Relaxed point defects in IrGe4 (P3121)

Each is one defect in a periodic cell, named by the atoms that it adds and removes. Nearby atoms may have rearranged, and its site needn't be the most stable one. Unless it was free, the lattice is the bulk crystal's, which may come from another functional.

One interstitial Fe atom (FeGe72Ir18, net moment 2.3 μB), relaxed in r2SCAN with the lattice free:
91
Lattice="9.3915 5.3862 -0.0189 -0.0117 10.7927 -0.0347 -0.0025 -0.0508 15.6366" pbc="T T T"
Ir 8.402 14.5 -0.049
Ge 5.455 6.595 0.341
Ge 2.309 11.99 0.323
Ge 8.575 11.994 0.319
Ge 4.412 3.442 1.103
Ge 6.028 11.239 1.246
Ge 9.152 5.825 1.302
Ge 2.866 5.885 1.266
Ge 7.425 8.699 1.261
Ge 1.198 8.764 1.274
Ge 0.764 4.123 2.01
Ge 4.06 9.365 2.177
Ge 7.206 14.77 2.171
Fe 2.606 2.93 2.642
Ir 5.124 5.4 2.566
Ir 1.985 10.826 2.583
Ir 8.21 10.817 2.557
Ge 0.954 6.835 2.945
Ge 7.211 6.795 2.968
Ge 4.243 12.035 2.975
Ge 2.959 4.996 3.903
Ge 4.339 7.469 3.886
Ge 6.087 10.301 3.922
Ge 7.464 12.854 3.878
Ge 9.121 15.713 3.856
Ge 1.182 1.918 4.164
Ge 5.467 4.183 4.817
Ge 2.32 9.589 4.801
Ge 8.615 9.583 4.788
Ir 2.142 7.066 5.17
Ir 8.381 7.071 5.211
Ir 5.315 12.448 5.2
Ge 6.123 8.145 5.586
Ge 9.264 13.55 5.562
Ge 3.056 2.625 5.704
Ge 3.609 5.318 6.483
Ge 6.995 5.346 6.504
Ge 0.747 5.361 6.501
Ge 0.457 10.742 6.507
Ge 3.868 10.739 6.492
Ge 6.755 10.744 6.508
Ge 2.996 7.932 7.408
Ge 9.248 7.946 7.435
Ge 6.14 13.342 7.414
Ir 2.141 3.645 7.816
Ir 5.265 9.038 7.79
Ir 8.397 14.431 7.781
Ge 5.459 6.53 8.18
Ge 2.306 11.927 8.178
Ge 8.595 11.924 8.167
Ge 4.337 3.288 9.112
Ge 2.902 5.767 9.096
Ge 9.156 5.759 9.12
Ge 1.202 8.687 9.086
Ge 7.45 8.679 9.099
Ge 6.029 11.161 9.093
Ge 0.943 3.958 10.026
Ge 4.065 9.341 10.002
Ge 7.197 14.74 9.988
Ir 5.122 5.36 10.399
Ir 8.248 10.749 10.385
Ir 1.981 10.76 10.392
Ge 0.939 6.775 10.788
Ge 7.202 6.765 10.788
Ge 4.071 12.163 10.763
Ge 1.203 2.04 11.719
Ge 2.905 4.965 11.699
Ge 4.328 7.436 11.697
Ge 6.026 10.343 11.683
Ge 7.462 12.825 11.677
Ge 9.156 15.736 11.674
Ge 5.46 4.179 12.614
Ge 2.329 9.591 12.612
Ge 8.584 9.569 12.597
Ir 2.134 7.089 13.001
Ir 8.399 7.068 13
Ir 5.271 12.468 12.97
Ge 3.012 2.778 13.38
Ge 6.121 8.154 13.382
Ge 9.257 13.57 13.356
Ge 0.729 5.379 14.282
Ge 3.611 5.393 14.296
Ge 6.998 5.361 14.31
Ge 6.733 10.74 14.276
Ge 0.458 10.762 14.288
Ge 3.875 10.77 14.289
Ge 9.252 7.937 15.207
Ge 2.988 7.97 15.226
Ge 6.174 13.33 15.151
Ir 2.138 3.688 15.577
Ir 5.263 9.062 15.605
